Relaxed point defects in FeRh3 (Pm-3m)

Each is one defect in a periodic cell, named by the atoms that it adds and removes. Nearby atoms may have rearranged, and its site needn't be the most stable one. Unless it was free, the lattice is the bulk crystal's, which may come from another functional.

One Fe vacancy (Fe19Rh60, net moment 4.3 μB), relaxed in r2SCAN:
79
Lattice="3.7773 0 15.1034 -7.5547 7.5547 -15.1034 -11.332 -3.7773 -15.1034" pbc="T T T"
Rh -16.999 3.777 -24.544
Fe -15.109 3.776 -22.657
Rh -15.111 1.888 -20.767
Rh -13.222 3.776 -20.766
Rh -13.22 1.89 -18.87
Fe -15.109 3.778 -18.864
Fe -11.346 3.779 -18.863
Rh -13.221 0 -16.988
Rh -11.334 1.896 -16.986
Rh -13.24 3.779 -16.973
Rh -11.332 5.666 -16.988
Fe -11.36 0.018 -15.106
Rh -13.233 1.907 -15.105
Fe -11.314 3.805 -15.107
Rh -9.426 5.678 -15.105
Rh -11.334 -1.902 -13.23
Rh -9.45 -0.001 -13.222
Rh -11.333 1.896 -13.222
Rh -13.235 3.779 -13.231
Rh -9.436 3.779 -13.222
Rh -7.553 5.679 -13.231
Rh -9.444 -1.889 -11.328
Fe -11.33 -0.016 -11.348
Rh -9.443 1.89 -11.329
Fe -11.349 3.776 -11.348
Fe -7.557 3.794 -11.348
Rh -9.442 5.667 -11.328
Rh -5.666 5.667 -11.329
Rh -7.554 -1.888 -9.446
Rh -9.442 0 -9.447
Rh -11.332 1.887 -9.447
Rh -7.554 1.889 -9.447
Rh -9.445 3.777 -9.447
Rh -5.667 3.777 -9.447
Rh -7.555 5.668 -9.44
Rh -9.442 -1.886 -7.557
Fe -7.554 0.001 -7.551
Rh -9.443 1.886 -7.559
Rh -5.667 1.89 -7.556
Fe -7.557 3.775 -7.551
Fe -3.777 3.778 -7.551
Rh -9.443 5.665 -7.557
Rh -5.668 5.662 -7.557
Rh -7.553 -1.889 -5.662
Rh -9.443 0 -5.659
Rh -5.665 0.001 -5.659
Rh -7.554 1.888 -5.658
Rh -3.778 1.89 -5.658
Rh -5.667 3.776 -5.658
Rh -7.555 5.665 -5.659
Rh -5.667 -1.888 -3.766
Fe -7.555 -0.014 -3.759
Fe -3.763 0 -3.76
Rh -5.666 1.889 -3.766
Rh -1.889 1.888 -3.766
Fe -3.777 3.792 -3.759
Rh -5.665 5.666 -3.766
Rh -7.557 -1.907 -1.87
Rh -5.674 -0.002 -1.882
Rh -1.87 -0.002 -1.869
Rh -3.775 1.881 -1.882
Rh -5.659 3.779 -1.883
Rh -3.775 5.684 -1.87
Rh -5.684 -1.901 -0.001
Fe -3.795 -0.028 -0.003
Rh -5.667 1.889 -0.007
Rh -1.876 1.869 -0.001
Fe -3.749 3.758 -0.003
Rh -3.777 -1.889 1.886
Rh -1.875 -0.003 1.874
Rh -3.776 1.882 1.881
Rh -1.888 3.777 1.886
Fe -3.76 0.002 3.756
Fe 0 0.001 3.769
Rh -1.888 1.888 3.775
Rh -1.886 0.001 5.663
Rh 0.001 1.888 5.663
Fe 0.001 0.001 7.555
Rh 1.889 0.001 9.44
